Relaxed structures: In0.4375Ga0.5625As/In0.75Ga0.25As0.25P0.75 on In0.375Al0.625As(001)

Each layer is strained to the substrate's lattice, and an alloy is one quasirandom cell.

Bulk In0.75Ga0.25As0.25P0.75, strained in its (001) plane (4 As, 4 Ga, 12 In and 12 P atoms), relaxed in r2SCAN+rVV10:
32
Lattice="8.235 0 0 0 8.235 0 0 0 11.6406" pbc="T T T"
Ga 4.166 0.045 0.758
In 8.194 0.026 0.817
In 4.127 4.089 0.793
Ga 8.227 4.064 0.871
As 2.169 0.094 2.202
P 6.066 0.099 2.207
P 1.976 4.02 2.203
P 6.259 4.017 2.207
Ga 2.06 2.103 3.612
Ga 6.168 2.068 3.573
In 2.058 6.135 3.626
In 6.168 6.168 3.58
P 4.127 2.097 4.886
P 8.22 2.06 4.89
P 4.129 6.157 5.059
P 8.216 6.17 5.064
In 4.153 0.049 6.429
In 8.193 0.04 6.452
In 4.125 4.082 6.483
In 8.227 4.075 6.501
As 2.059 0.005 7.979
P 6.17 0.008 7.977
P 2.081 4.11 7.982
P 6.155 4.11 7.983
In 2.108 2.095 9.508
In 6.134 2.062 9.459
In 2.106 6.138 9.529
In 6.136 6.172 9.477
P 4.139 1.973 11.01
As 8.223 2.164 10.996
As 8.222 6.051 11.066
P 4.139 6.274 11.07

A superlattice of the two layers (29 As, 22 Ga, 26 In and 19 P atoms), relaxed in r2SCAN:
96
Lattice="8.235 0 0 0 8.235 0 0 0 35.037" pbc="T T T"
Ga 4.13 0.018 0.725
In 8.214 0.037 0.718
Ga 4.141 4.099 0.716
In 8.198 4.081 0.689
As 2.151 4.173 2.138
As 6.07 4.089 2.232
As 2.147 8.179 2.181
As 6.079 0.03 2.252
Ga 2.108 6.156 3.587
Ga 6.125 6.163 3.598
In 2.102 2.078 3.692
Ga 6.114 2.075 3.663
As 8.232 6.096 4.93
As 8.113 2.15 5.083
As 4.119 6.174 5.059
As 4.226 2.056 5.217
Ga 4.145 4.159 6.512
Ga 8.187 4.167 6.487
Ga 4.156 8.189 6.522
In 8.198 8.195 6.518
As 2.06 4.123 7.832
As 2.168 0.001 7.93
As 6.154 4.228 7.953
As 6.067 8.132 8.05
In 2.132 2.089 9.495
In 6.12 2.087 9.503
In 2.12 6.152 9.487
Ga 6.119 6.155 9.489
As 8.132 6.161 10.861
As 0.011 2.071 10.998
As 4.227 6.158 11.081
As 4.125 2.068 11.219
In 8.204 4.166 12.539
In 8.202 8.183 12.492
Ga 4.159 4.161 12.551
Ga 4.167 8.184 12.552
As 2.168 4.247 13.976
As 2.138 8.097 13.953
As 6.075 4.133 14.083
As 6.116 8.215 14.081
In 2.09 2.048 15.392
Ga 6.138 2.063 15.439
Ga 2.104 6.178 15.495
Ga 6.151 6.167 15.503
As 8.146 2.156 16.838
As 4.203 1.965 16.916
As 0.006 6.066 16.867
As 4.13 6.268 16.942
In 8.18 0.019 18.329
Ga 4.185 0.032 18.402
In 4.125 4.091 18.412
Ga 8.219 4.073 18.379
As 2.137 0.098 19.777
P 6.102 0.083 19.816
P 1.947 4.016 19.774
P 6.283 4.029 19.789
Ga 2.043 2.104 21.208
Ga 6.184 2.072 21.17
In 2.038 6.136 21.216
In 6.187 6.161 21.204
P 4.126 2.097 22.485
P 8.22 2.064 22.518
P 4.119 6.152 22.66
P 8.225 6.167 22.7
In 4.15 0.045 24.05
In 8.194 0.043 24.09
In 4.121 4.081 24.109
In 8.231 4.074 24.144
As 2.06 0.006 25.626
P 6.167 0.009 25.619
P 2.084 4.109 25.632
P 6.153 4.11 25.626
In 6.141 2.062 27.119
In 6.142 6.173 27.137
In 2.1 2.095 27.171
In 2.097 6.138 27.192
P 4.137 1.976 28.668
As 8.222 2.168 28.691
P 4.139 6.272 28.73
As 8.219 6.053 28.76
Ga 4.163 0.048 30.062
In 4.128 4.088 30.102
In 8.198 0.029 30.171
Ga 8.226 4.065 30.235
As 2.196 0.095 31.547
P 6.04 0.108 31.537
P 2.005 4.022 31.557
P 6.23 4.016 31.563
Ga 6.124 2.058 32.943
In 6.12 6.187 32.921
Ga 2.104 2.101 32.979
In 2.11 6.141 32.991
P 8.223 2.042 34.182
P 8.207 6.192 34.334
P 4.124 2.08 34.375
P 4.146 6.165 34.524
